Relaxed structures from a DFT study of Cu on Ga's site in free-standing monolayer GaS

They can include metastable forms and reference structures, such as a clean host or a free molecule. Learned potentials proposed many of the starting structures, and made any amorphous part.

A slab (CuGa71S72, charge +2), relaxed in HSE06:
144
Lattice="21.5908 0 0 -10.7954 18.6982 0 0 0 21" pbc="T T F"
S 8.901 17.598 7.94
S 7.12 14.447 8.028
S 5.278 17.637 8.042
S 3.54 14.509 8.106
S 10.757 2.081 8.222
S 14.358 2.102 8.158
S 17.991 2.175 8.195
S 8.972 5.18 8.244
S 12.578 5.199 8.206
S 16.185 5.225 8.189
S -3.597 8.309 8.227
S 7.182 8.275 8.222
S 10.792 8.293 8.206
S 14.391 8.308 8.213
S -5.398 11.428 8.228
S 1.785 11.399 8.222
S 5.374 11.374 8.162
S 9.001 11.383 8.155
S 12.617 11.403 8.187
S -0.031 14.544 8.221
S 10.882 14.49 8.168
S 1.742 17.664 8.162
S 7.15 2.071 8.294
S 1.771 5.115 8.342
S -1.787 5.197 8.268
S 5.368 5.156 8.294
S 0 8.275 8.267
S 3.581 8.261 8.258
S -1.809 11.42 8.263
S -7.189 14.552 8.26
S -3.629 14.56 8.267
S -5.481 17.674 8.34
S -1.851 17.669 8.258
S 3.549 2.049 8.384
S -0.043 1.979 8.563
S -9.104 17.668 8.559
Ga 8.947 15.476 8.932
Ga 7.091 18.695 8.928
Ga 5.345 15.542 9.107
Ga 14.325 0.02 9.195
Ga 16.124 3.162 9.236
Ga 7.183 12.399 9.192
Ga 10.8 12.391 9.231
Ga 3.598 12.451 9.231
Ga 1.787 15.587 9.231
Ga 10.766 0.008 9.283
Ga 8.972 3.113 9.32
Ga 12.559 3.129 9.265
Ga 7.182 6.214 9.32
Ga 10.78 6.224 9.287
Ga 14.375 6.236 9.274
Ga 17.974 6.243 9.296
Ga -1.802 9.332 9.304
Ga 1.799 9.33 9.306
Ga 5.391 9.32 9.283
Ga 8.99 9.315 9.264
Ga 12.588 9.333 9.273
Ga 16.185 9.344 9.281
Ga 14.392 12.447 9.293
Ga -3.615 12.472 9.303
Ga 0.003 12.467 9.279
Ga -1.816 15.591 9.306
Ga 10.506 18.528 9.283
Ga 7.162 0.003 9.36
Ga 5.382 3.107 9.402
Ga 19.743 3.181 9.392
Ga 0.001 6.224 9.376
Ga 3.585 6.202 9.361
Ga 12.619 15.498 9.385
Ga -5.409 15.586 9.373
Ga 3.602 0.031 9.524
Ga 1.831 3.105 9.526
Ga 18.003 0.114 11.4
Ga 9.1 15.517 11.395
S 9.533 17.971 11.468
Ga 5.424 15.59 11.568
Ga 10.833 0.009 11.748
Ga 14.418 0.027 11.66
Ga 12.583 3.124 11.729
Ga 16.147 3.156 11.702
Ga 14.38 6.232 11.739
Ga 8.998 9.339 11.728
Ga 12.586 9.341 11.738
Ga 16.187 9.347 11.746
Ga 5.425 9.378 11.747
Ga 10.805 12.415 11.697
Ga 0.031 12.484 11.745
Ga 3.64 12.494 11.693
Ga 7.235 12.477 11.658
Ga 1.845 15.602 11.693
Ga 7.227 0.001 11.823
Ga 8.999 3.118 11.785
Ga 7.2 6.235 11.785
Ga 10.791 6.231 11.752
Ga -3.618 6.264 11.757
Ga 0.009 6.262 11.838
Ga 3.617 6.26 11.824
Ga -1.795 9.349 11.771
Ga 1.821 9.367 11.772
Ga 14.407 12.437 11.754
Ga -3.597 12.47 11.77
Ga -5.374 15.574 11.835
Ga -1.773 15.592 11.771
Ga 5.401 3.118 11.869
Ga -1.788 3.218 11.861
Ga -8.912 15.535 11.851
Ga 1.819 3.163 11.982
Ga -7.151 18.69 11.98
S 7.299 14.666 12.588
S 5.556 17.684 12.577
Cu 0.358 0.209 12.735
S 17.982 2.021 12.673
S 3.681 14.591 12.73
S 10.738 14.562 12.687
S 10.818 2.076 12.821
S 14.403 2.067 12.769
S 9.006 5.2 12.838
S 12.596 5.189 12.809
S 16.185 5.19 12.812
S -3.61 8.328 12.824
S 7.208 8.332 12.82
S 10.791 8.315 12.808
S 14.387 8.308 12.802
S 3.63 8.364 12.837
S -5.39 11.41 12.82
S -1.775 11.442 12.793
S 8.993 11.442 12.768
S 12.585 11.425 12.808
S 1.849 11.469 12.785
S 5.446 11.493 12.769
S -3.555 14.533 12.849
S 0.061 14.565 12.785
S -1.739 17.66 12.837
S 1.879 17.667 12.772
S 7.225 2.077 12.887
S 5.412 5.218 12.888
S -1.843 5.281 12.894
S 1.819 5.282 12.944
S 0.014 8.356 12.852
S -7.148 14.464 12.892
S -5.315 17.631 12.942
S 3.625 2.092 13.006
S -0.044 2.314 13.06
S -8.82 17.499 13.052

A slab (CuGa71S72, charge +1, net moment 1 μB), relaxed in HSE06:
144
Lattice="21.5908 0 0 -10.7954 18.6982 0 0 0 21" pbc="T T F"
S 7.125 14.456 7.991
S 5.286 17.641 7.992
S 8.886 17.595 7.959
S 17.987 2.167 8.1
S 3.55 14.515 8.117
S 10.87 14.493 8.097
S 10.756 2.078 8.205
S 14.362 2.095 8.152
S -1.792 5.189 8.244
S 8.968 5.178 8.225
S 12.575 5.196 8.19
S 16.182 5.219 8.182
S -3.596 8.314 8.202
S -0.004 8.281 8.243
S 3.575 8.264 8.234
S 7.178 8.275 8.205
S 10.788 8.292 8.19
S 14.391 8.308 8.191
S -5.393 11.427 8.201
S -1.808 11.421 8.213
S 1.778 11.401 8.19
S 5.372 11.377 8.159
S 8.995 11.39 8.152
S 12.611 11.404 8.182
S -0.033 14.538 8.19
S -7.197 14.551 8.243
S -3.625 14.554 8.242
S -1.85 17.662 8.234
S 1.744 17.662 8.159
S 7.148 2.068 8.276
S 1.767 5.116 8.323
S 5.365 5.156 8.276
S -5.481 17.671 8.322
S 3.542 2.045 8.364
S -0.053 1.974 8.526
S -9.112 17.664 8.526
Ga 17.866 0.017 8.948
Ga 8.949 15.462 8.947
Ga 5.37 15.566 9.097
Ga 14.351 0.002 9.179
Ga 12.564 3.121 9.248
Ga 16.159 3.137 9.21
Ga 8.985 9.32 9.248
Ga 3.584 12.448 9.22
Ga 7.177 12.428 9.179
Ga 10.796 12.426 9.21
Ga 1.777 15.578 9.22
Ga 10.763 0.002 9.268
Ga 8.972 3.11 9.304
Ga -0.01 6.227 9.348
Ga 3.579 6.209 9.34
Ga 7.179 6.214 9.303
Ga 10.778 6.222 9.27
Ga 14.375 6.236 9.256
Ga 17.978 6.247 9.271
Ga -1.803 9.347 9.285
Ga 1.792 9.339 9.29
Ga 5.384 9.32 9.268
Ga 12.588 9.33 9.256
Ga 16.189 9.346 9.263
Ga 14.399 12.445 9.271
Ga -3.602 12.463 9.285
Ga -0.006 12.462 9.265
Ga -5.408 15.576 9.347
Ga -1.812 15.58 9.29
Ga 10.5 18.527 9.268
Ga -3.629 18.693 9.339
Ga 5.374 3.103 9.378
Ga 19.709 3.157 9.355
Ga 12.588 15.488 9.353
Ga 3.586 0.017 9.493
Ga 1.808 3.097 9.494
Ga 17.959 0.143 11.389
Ga 9.105 15.481 11.388
S 9.567 17.988 11.459
Ga 14.442 0.009 11.646
Ga 7.228 12.504 11.646
Ga 5.447 15.61 11.559
Ga 10.827 0.003 11.73
Ga 12.587 3.117 11.711
Ga 16.175 3.133 11.679
Ga 10.789 6.229 11.733
Ga 14.38 6.232 11.719
Ga -3.616 6.267 11.733
Ga 8.993 9.342 11.71
Ga 12.587 9.337 11.718
Ga 16.191 9.348 11.725
Ga -1.797 9.363 11.748
Ga 5.417 9.375 11.73
Ga -7.175 12.433 11.732
Ga 10.801 12.442 11.678
Ga -3.585 12.46 11.747
Ga 0.021 12.477 11.727
Ga 3.623 12.489 11.68
Ga 1.832 15.591 11.68
Ga 5.396 3.115 11.844
Ga 8.998 3.115 11.766
Ga -1.834 3.198 11.81
Ga 7.197 6.235 11.766
Ga -0.003 6.264 11.811
Ga 3.611 6.266 11.801
Ga 1.813 9.375 11.752
Ga -8.943 15.509 11.809
Ga -5.372 15.563 11.81
Ga -1.77 15.581 11.752
Ga -3.564 18.692 11.801
Ga 1.805 3.165 11.945
Ga -7.152 18.68 11.944
S 7.299 14.67 12.619
S 5.558 17.684 12.619
Cu 0.369 0.213 12.733
S 17.976 2.016 12.729
S 14.408 2.064 12.742
S 8.991 11.446 12.741
S 5.442 11.491 12.746
S 3.684 14.592 12.698
S 10.734 14.56 12.73
S 1.877 17.665 12.747
S 10.816 2.073 12.804
S 9.002 5.197 12.822
S 12.594 5.186 12.789
S 16.186 5.183 12.777
S -3.609 8.329 12.807
S 7.204 8.33 12.804
S 10.789 8.314 12.789
S 14.388 8.307 12.787
S 0.007 8.354 12.834
S 3.623 8.363 12.826
S -5.387 11.409 12.807
S -1.776 11.44 12.806
S 12.582 11.426 12.776
S 1.839 11.467 12.786
S -3.557 14.527 12.833
S 0.055 14.557 12.786
S -1.742 17.654 12.826
S 7.219 2.074 12.866
S 5.406 5.215 12.867
S -1.845 5.264 12.86
S 1.812 5.278 12.913
S -7.16 14.468 12.859
S -5.319 17.628 12.913
S 3.61 2.084 12.973
S -0.068 2.319 13.041
S -8.821 17.478 13.038

A slab (CuGa71S72, charge +1, net moment 1 μB), relaxed in HSE06:
144
Lattice="21.5908 0 0 -10.7954 18.6982 0 0 0 21" pbc="T T F"
S 8.847 17.571 8.02
S 14.372 2.083 8.146
S 17.978 2.133 8.108
S 16.18 5.211 8.147
S 8.992 11.401 8.146
S 12.604 11.404 8.147
S 3.578 14.529 8.135
S 7.156 14.49 8.063
S 10.838 14.499 8.108
S 5.333 17.647 8.063
S -0.016 2.14 8.248
S 7.176 2.073 8.211
S 10.773 2.075 8.173
S -1.801 5.195 8.201
S 1.792 5.159 8.244
S 5.385 5.175 8.211
S 8.981 5.183 8.183
S 12.58 5.192 8.159
S -3.596 8.316 8.156
S 0.001 8.294 8.187
S 3.589 8.289 8.186
S 7.186 8.289 8.172
S 10.788 8.295 8.159
S 14.391 8.306 8.155
S -5.39 11.423 8.156
S -1.8 11.424 8.171
S 1.792 11.413 8.164
S 5.385 11.399 8.151
S -7.195 14.538 8.2
S -3.61 14.549 8.187
S -0.014 14.54 8.165
S -8.948 17.611 8.247
S -5.43 17.668 8.245
S -1.82 17.659 8.186
S 1.77 17.659 8.151
S 3.581 2.065 8.269
Ga 10.711 18.647 8.501
Ga 17.863 0.05 9.114
Ga 8.976 15.442 9.114
Ga 10.781 0 9.241
Ga 14.363 -0.001 9.199
Ga 12.572 3.12 9.227
Ga 16.153 3.143 9.206
Ga 10.785 6.224 9.236
Ga 14.376 6.236 9.224
Ga 17.968 6.253 9.231
Ga -1.802 9.349 9.239
Ga 1.797 9.345 9.248
Ga 5.393 9.333 9.24
Ga 8.99 9.325 9.226
Ga 12.59 9.329 9.223
Ga 16.19 9.345 9.223
Ga 7.182 12.436 9.199
Ga 10.8 12.414 9.206
Ga 14.401 12.431 9.231
Ga -3.598 12.461 9.24
Ga -0.001 12.463 9.234
Ga 3.592 12.454 9.216
Ga -1.802 15.579 9.249
Ga 1.788 15.579 9.216
Ga 5.384 15.571 9.162
Ga 7.201 0 9.28
Ga 5.41 3.121 9.306
Ga 8.988 3.114 9.259
Ga 19.7 3.154 9.299
Ga -0.005 6.239 9.284
Ga 3.603 6.233 9.28
Ga 7.193 6.224 9.259
Ga 12.583 15.48 9.298
Ga -5.393 15.571 9.284
Ga 3.639 0.032 9.384
Ga 1.849 3.133 9.384
Ga 17.977 0.073 11.57
Ga 9.053 15.528 11.57
Ga 5.426 15.596 11.628
Ga 10.814 0 11.703
Ga 14.42 0.003 11.665
Ga 8.997 3.115 11.722
Ga 12.585 3.118 11.689
Ga 16.172 3.136 11.672
Ga 7.198 6.231 11.722
Ga 10.79 6.227 11.699
Ga 14.38 6.233 11.686
Ga -0.004 6.259 11.743
Ga 3.612 6.256 11.741
Ga 17.967 6.265 11.69
Ga 8.994 9.337 11.689
Ga 12.589 9.333 11.686
Ga 16.191 9.346 11.686
Ga -1.799 9.357 11.702
Ga 1.807 9.364 11.711
Ga 5.409 9.362 11.703
Ga 10.803 12.433 11.672
Ga 14.411 12.424 11.69
Ga -3.59 12.458 11.702
Ga 0.013 12.471 11.696
Ga 3.613 12.475 11.677
Ga 7.214 12.483 11.665
Ga -5.375 15.562 11.743
Ga -1.781 15.578 11.711
Ga 1.817 15.586 11.677
Ga -3.57 18.695 11.741
Ga 1.777 3.136 11.844
Ga 5.399 3.115 11.77
Ga -1.822 3.163 11.759
Ga -8.966 15.535 11.759
S 9.301 17.832 11.843
Ga -7.189 18.666 11.845
Cu 0.269 0.153 12.739
S 14.398 2.073 12.736
S 17.97 2.063 12.736
S 8.996 11.429 12.736
S 5.422 11.458 12.745
S 10.774 14.527 12.736
S 3.643 14.566 12.719
S 7.247 14.602 12.697
S 1.84 17.661 12.745
S 5.476 17.67 12.697
S 7.208 2.073 12.809
S 10.805 2.074 12.772
S -1.84 5.247 12.78
S 1.807 5.247 12.823
S 5.401 5.202 12.809
S 8.999 5.194 12.782
S 12.592 5.189 12.76
S 16.182 5.196 12.751
S -3.607 8.325 12.765
S 0.002 8.338 12.784
S 3.612 8.341 12.785
S 7.2 8.317 12.772
S 10.792 8.307 12.76
S 14.391 8.307 12.752
S -5.388 11.409 12.765
S -1.787 11.432 12.765
S 1.82 11.447 12.761
S 12.593 11.413 12.751
S -7.169 14.478 12.78
S -3.572 14.527 12.785
S 0.03 14.547 12.761
S -5.346 17.637 12.823
S -1.765 17.652 12.785
S 3.594 2.073 12.856
S -0.067 2.296 12.979
S -8.839 17.488 12.98

A slab (CuGa71S72), relaxed in HSE06:
144
Lattice="21.5908 0 0 -10.7954 18.6982 0 0 0 21" pbc="T T F"
S 7.123 14.45 7.927
S 5.28 17.641 7.927
S 8.88 17.592 7.972
S 14.373 2.099 8.123
S 18.003 2.18 8.062
S 5.371 11.372 8.117
S 9.005 11.398 8.122
S 3.547 14.513 8.075
S 10.89 14.501 8.062
S 1.739 17.663 8.117
S 10.759 2.082 8.172
S -1.782 5.175 8.248
S 8.973 5.181 8.196
S 12.584 5.201 8.161
S 16.193 5.223 8.163
S -3.59 8.312 8.184
S -0.002 8.271 8.228
S 3.574 8.257 8.206
S 7.183 8.276 8.172
S 10.797 8.298 8.161
S 14.399 8.313 8.168
S -5.392 11.433 8.184
S -1.809 11.421 8.188
S 1.775 11.395 8.157
S 12.62 11.412 8.163
S -0.039 14.537 8.157
S -7.204 14.567 8.247
S -3.633 14.56 8.228
S -1.858 17.665 8.206
S 7.144 2.07 8.259
S 1.765 5.098 8.327
S 5.365 5.151 8.259
S -5.498 17.678 8.328
S 3.53 2.038 8.378
S -0.062 1.936 8.582
S -9.149 17.677 8.581
Ga 17.844 0.031 8.929
Ga 8.949 15.437 8.93
Ga 5.381 15.572 9.041
Ga 7.176 12.441 9.132
Ga 3.567 18.692 9.133
Ga 10.763 0.003 9.231
Ga 12.575 3.121 9.214
Ga 16.186 3.13 9.185
Ga 10.785 6.227 9.239
Ga 14.387 6.238 9.232
Ga 5.384 9.319 9.231
Ga 8.99 9.329 9.214
Ga 12.596 9.34 9.232
Ga -5.395 9.351 9.243
Ga 3.585 12.447 9.176
Ga -0.006 12.462 9.233
Ga 10.804 12.452 9.185
Ga 1.777 15.579 9.176
Ga 8.973 3.111 9.275
Ga -3.599 6.242 9.26
Ga 3.576 6.201 9.325
Ga 7.18 6.215 9.275
Ga -1.798 9.345 9.266
Ga 1.793 9.334 9.264
Ga -7.189 12.46 9.26
Ga -3.601 12.468 9.266
Ga -1.815 15.584 9.264
Ga -3.637 18.694 9.325
Ga 5.365 3.097 9.373
Ga 19.705 3.142 9.387
Ga -0.007 6.216 9.35
Ga 12.574 15.494 9.386
Ga -5.415 15.584 9.35
Ga 10.444 18.495 9.377
Ga 3.568 0.017 9.536
Ga 1.799 3.082 9.535
Ga 17.975 0.118 11.357
Ga 9.09 15.51 11.358
Ga 5.451 15.612 11.507
S 9.436 17.914 11.518
Ga 14.458 -0.001 11.6
Ga 3.627 12.49 11.635
Ga 7.229 12.521 11.6
Ga 1.834 15.594 11.635
Ga 10.837 0.004 11.691
Ga 9.006 3.118 11.736
Ga 12.603 3.117 11.674
Ga 16.217 3.117 11.655
Ga 7.203 6.241 11.736
Ga 10.799 6.235 11.701
Ga 14.396 6.232 11.692
Ga -3.594 6.258 11.721
Ga -5.391 9.353 11.703
Ga -1.79 9.364 11.727
Ga 1.818 9.376 11.725
Ga 5.422 9.383 11.691
Ga 9.001 9.356 11.674
Ga 12.595 9.351 11.692
Ga -7.172 12.456 11.721
Ga -3.581 12.466 11.727
Ga 0.024 12.479 11.694
Ga 10.807 12.486 11.655
Ga -1.767 15.585 11.726
Ga 5.395 3.114 11.838
Ga -1.771 3.153 11.847
Ga 0.008 6.256 11.814
Ga 3.614 6.272 11.785
Ga -8.949 15.587 11.847
Ga -5.373 15.577 11.814
Ga -3.556 18.692 11.785
Ga 1.796 3.151 11.987
Ga -7.168 18.678 11.988
S 3.683 14.592 12.646
S 7.283 14.665 12.581
S 5.545 17.672 12.581
Cu 0.313 0.179 12.692
S 17.982 1.996 12.719
S 14.42 2.058 12.695
S 16.194 5.178 12.749
S 12.582 11.436 12.749
S 5.445 11.497 12.702
S 8.992 11.459 12.695
S 10.72 14.575 12.719
S 1.884 17.665 12.702
S 7.239 2.081 12.843
S 10.829 2.075 12.766
S 5.421 5.228 12.843
S 9.014 5.204 12.788
S 12.603 5.187 12.755
S -3.602 8.332 12.785
S 7.212 8.34 12.766
S 10.794 8.321 12.755
S 14.394 8.31 12.76
S 0.014 8.365 12.815
S 3.636 8.379 12.797
S -5.38 11.412 12.785
S -1.768 11.444 12.78
S 1.844 11.473 12.751
S -3.544 14.528 12.815
S 0.063 14.559 12.751
S -1.721 17.657 12.797
S -1.837 5.264 12.855
S 1.836 5.305 12.911
S -7.154 14.474 12.855
S -5.283 17.635 12.911
S 3.64 2.101 12.989
S -0.024 2.316 13.072
S -8.801 17.518 13.073

A slab (CuGa71S72), relaxed in HSE06:
144
Lattice="21.5908 0 0 -10.7954 18.6982 0 0 0 21" pbc="T T F"
S 3.608 2.084 8.174
S 7.199 2.077 8.187
S 10.796 2.079 8.172
S 14.393 2.077 8.187
S 17.983 2.083 8.175
S -1.797 5.198 8.176
S 1.798 5.199 8.176
S 5.398 5.196 8.187
S 8.997 5.194 8.174
S 12.595 5.194 8.174
S 16.194 5.196 8.187
S -3.598 8.313 8.174
S 0 8.303 8.191
S 3.599 8.313 8.174
S 7.198 8.31 8.172
S 10.796 8.31 8.174
S 14.393 8.31 8.172
S -5.395 11.425 8.174
S -1.798 11.427 8.175
S 1.799 11.427 8.175
S 5.396 11.425 8.174
S 8.995 11.426 8.187
S 12.597 11.426 8.187
S -7.191 14.541 8.174
S -3.604 14.546 8.19
S 0 14.542 8.175
S 3.605 14.547 8.191
S 7.192 14.542 8.175
S 10.795 14.532 8.174
S -5.393 17.656 8.174
S -1.796 17.658 8.174
S 1.798 17.658 8.174
S 5.395 17.656 8.176
S 0.001 2.089 8.406
S -8.986 17.653 8.406
S 8.987 17.653 8.407
Ga 10.796 0.002 9.24
Ga 9.001 3.119 9.243
Ga 12.59 3.119 9.244
Ga -3.598 6.242 9.249
Ga 3.599 6.243 9.249
Ga 7.202 6.236 9.244
Ga 10.796 6.233 9.24
Ga 14.39 6.236 9.244
Ga 5.4 9.348 9.24
Ga 8.996 9.344 9.243
Ga 12.595 9.344 9.243
Ga 16.192 9.348 9.24
Ga -1.801 9.351 9.245
Ga 1.802 9.351 9.245
Ga -7.188 12.46 9.248
Ga -3.597 12.462 9.245
Ga 0 12.465 9.242
Ga 3.598 12.462 9.245
Ga 7.189 12.46 9.249
Ga -1.796 15.582 9.245
Ga 1.797 15.582 9.245
Ga -3.589 18.693 9.248
Ga 3.59 18.693 9.249
Ga 0 0 9.252
Ga 3.699 0.054 9.319
Ga 17.893 0.054 9.321
Ga 5.407 3.121 9.257
Ga 16.185 3.121 9.258
Ga 1.897 3.176 9.321
Ga 19.695 3.175 9.321
Ga 0.001 6.227 9.265
Ga 10.796 12.456 9.257
Ga 8.993 15.468 9.321
Ga 12.598 15.467 9.319
Ga -5.402 15.584 9.264
Ga 5.403 15.584 9.265
Ga 10.796 0.002 11.701
Ga 5.393 3.114 11.724
Ga 9 3.119 11.704
Ga 12.591 3.119 11.704
Ga 16.198 3.114 11.725
Ga -3.598 6.247 11.714
Ga 0 6.234 11.733
Ga 3.599 6.247 11.714
Ga 7.201 6.235 11.704
Ga 10.796 6.233 11.703
Ga 14.39 6.235 11.704
Ga -5.399 9.348 11.701
Ga 5.4 9.348 11.701
Ga 8.997 9.345 11.704
Ga 12.595 9.345 11.704
Ga -1.802 9.354 11.706
Ga 1.803 9.354 11.706
Ga -7.184 12.458 11.713
Ga -3.595 12.46 11.705
Ga 0 12.465 11.703
Ga 3.596 12.46 11.706
Ga 7.185 12.458 11.714
Ga 10.796 12.471 11.724
Ga -5.396 15.581 11.732
Ga -1.793 15.582 11.705
Ga 1.794 15.582 11.706
Ga 5.397 15.581 11.732
Ga -3.586 18.691 11.713
Ga 3.586 18.691 11.714
Ga 3.657 0.01 11.76
Ga 17.936 0.009 11.762
Ga 1.836 3.161 11.763
Ga 19.755 3.161 11.763
Ga 8.976 15.527 11.762
Ga 12.615 15.527 11.76
Cu -0.001 0.001 12.01
S 0 2.136 12.631
S -8.946 17.631 12.625
S 8.946 17.63 12.63
S 3.617 2.088 12.827
S 7.207 2.077 12.769
S 10.796 2.078 12.77
S 14.384 2.077 12.769
S 17.974 2.088 12.828
S -1.815 5.242 12.813
S 1.815 5.242 12.813
S 5.403 5.202 12.769
S 8.999 5.195 12.77
S 12.593 5.195 12.77
S 16.189 5.203 12.769
S -3.603 8.323 12.773
S 0 8.324 12.77
S 3.604 8.323 12.773
S 7.198 8.31 12.77
S 10.796 8.308 12.77
S 14.394 8.31 12.77
S -5.389 11.416 12.773
S -1.796 11.428 12.772
S 1.797 11.428 12.772
S 5.389 11.415 12.773
S 8.991 11.418 12.769
S 12.6 11.419 12.769
S -7.163 14.506 12.813
S -3.586 14.536 12.769
S 0 14.54 12.772
S 3.587 14.536 12.77
S 7.163 14.505 12.813
S 10.796 14.522 12.827
S -5.348 17.649 12.812
S 5.348 17.649 12.813
S -1.785 17.657 12.773
S 1.785 17.657 12.773

A slab (CuGa71S72, charge -1, net moment 1 μB), relaxed in HSE06:
144
Lattice="21.5908 0 0 -10.7954 18.6982 0 0 0 21" pbc="T T F"
S 3.593 2.074 8.209
S 7.194 2.077 8.196
S 10.797 2.078 8.188
S 14.4 2.076 8.198
S 18.001 2.074 8.21
S -1.795 5.192 8.197
S 1.797 5.193 8.197
S 5.395 5.191 8.196
S 8.996 5.194 8.188
S 12.597 5.193 8.188
S 16.197 5.191 8.197
S -3.597 8.311 8.188
S 0.001 8.307 8.198
S 3.599 8.311 8.188
S 7.198 8.311 8.188
S 10.796 8.312 8.188
S 14.394 8.31 8.188
S -5.396 11.428 8.188
S -1.798 11.427 8.189
S 1.8 11.428 8.189
S 5.399 11.428 8.189
S 8.998 11.432 8.198
S 12.594 11.432 8.197
S -7.196 14.547 8.197
S -3.6 14.545 8.198
S 0.002 14.543 8.189
S 3.604 14.546 8.2
S 7.199 14.547 8.199
S 10.797 14.552 8.21
S -5.399 17.658 8.197
S -1.798 17.659 8.188
S 1.801 17.659 8.189
S 5.402 17.658 8.2
S 0.001 2.052 8.306
S -9.018 17.673 8.306
S 9.019 17.673 8.305
Ga 3.611 0.004 9.309
Ga 10.797 -0.002 9.252
Ga 17.983 0.004 9.31
Ga -1.805 3.125 9.311
Ga 1.808 3.125 9.309
Ga 5.385 3.109 9.268
Ga 8.994 3.114 9.255
Ga 12.6 3.114 9.255
Ga 16.208 3.109 9.27
Ga -3.59 6.231 9.26
Ga 0.001 6.224 9.273
Ga 3.592 6.231 9.26
Ga 7.194 6.232 9.255
Ga 10.796 6.233 9.252
Ga 14.399 6.231 9.255
Ga -1.799 9.348 9.256
Ga 1.801 9.349 9.256
Ga -5.395 9.35 9.252
Ga 5.397 9.351 9.252
Ga 8.996 9.354 9.255
Ga 12.596 9.354 9.255
Ga -7.194 12.474 9.26
Ga -3.599 12.466 9.256
Ga 0.001 12.466 9.254
Ga 3.601 12.466 9.257
Ga 7.196 12.473 9.262
Ga 10.796 12.482 9.27
Ga -8.992 15.572 9.311
Ga -5.405 15.587 9.273
Ga -1.799 15.583 9.256
Ga 1.802 15.583 9.257
Ga 5.408 15.587 9.276
Ga 8.995 15.572 9.31
Ga -3.603 18.693 9.26
Ga 3.605 18.693 9.262
Ga 0 0 9.507
Ga 5.38 3.106 11.73
Ga 8.994 3.114 11.715
Ga 12.6 3.114 11.715
Ga 16.214 3.106 11.731
Ga -3.59 6.238 11.722
Ga 0.001 6.229 11.739
Ga 3.593 6.239 11.722
Ga 7.194 6.232 11.715
Ga 10.797 6.233 11.713
Ga 14.399 6.231 11.715
Ga -5.395 9.351 11.712
Ga -1.799 9.351 11.717
Ga 1.801 9.351 11.717
Ga 5.397 9.351 11.713
Ga 8.997 9.354 11.715
Ga 12.596 9.354 11.715
Ga -7.188 12.469 11.722
Ga -3.596 12.465 11.717
Ga 0.001 12.466 11.715
Ga 3.599 12.465 11.718
Ga 7.191 12.47 11.723
Ga 10.797 12.488 11.731
Ga -5.4 15.585 11.739
Ga -1.796 15.582 11.717
Ga 1.799 15.582 11.718
Ga 5.404 15.586 11.741
Ga -3.596 18.69 11.722
Ga 0.001 18.696 11.713
Ga 3.599 18.69 11.724
Ga -1.777 3.12 11.765
Ga 1.781 3.12 11.764
Ga -8.982 15.6 11.765
Ga 8.987 15.599 11.764
Ga -7.203 18.68 11.764
Ga 7.207 18.681 11.764
Cu 0.001 0 11.981
S 0.003 2.142 12.782
S 3.605 2.081 12.811
S 7.203 2.077 12.781
S 10.797 2.078 12.777
S 14.391 2.077 12.782
S 17.99 2.081 12.812
S -1.811 5.232 12.808
S 1.814 5.231 12.807
S 5.4 5.199 12.781
S 8.998 5.195 12.778
S 12.595 5.195 12.778
S 16.193 5.199 12.781
S -3.601 8.321 12.782
S 0.001 8.324 12.783
S 3.603 8.321 12.782
S 7.198 8.311 12.777
S 10.797 8.31 12.778
S 14.395 8.311 12.777
S -5.39 11.418 12.782
S -1.796 11.429 12.781
S 1.798 11.429 12.782
S 5.392 11.419 12.783
S 8.995 11.424 12.782
S 12.599 11.424 12.781
S -7.17 14.513 12.808
S -3.586 14.537 12.783
S 0.001 14.541 12.782
S 3.589 14.538 12.784
S 7.175 14.515 12.809
S 10.797 14.539 12.812
S -8.939 17.629 12.782
S 8.945 17.629 12.781
S -5.358 17.653 12.807
S -1.787 17.658 12.782
S 1.79 17.658 12.783
S 5.362 17.655 12.809
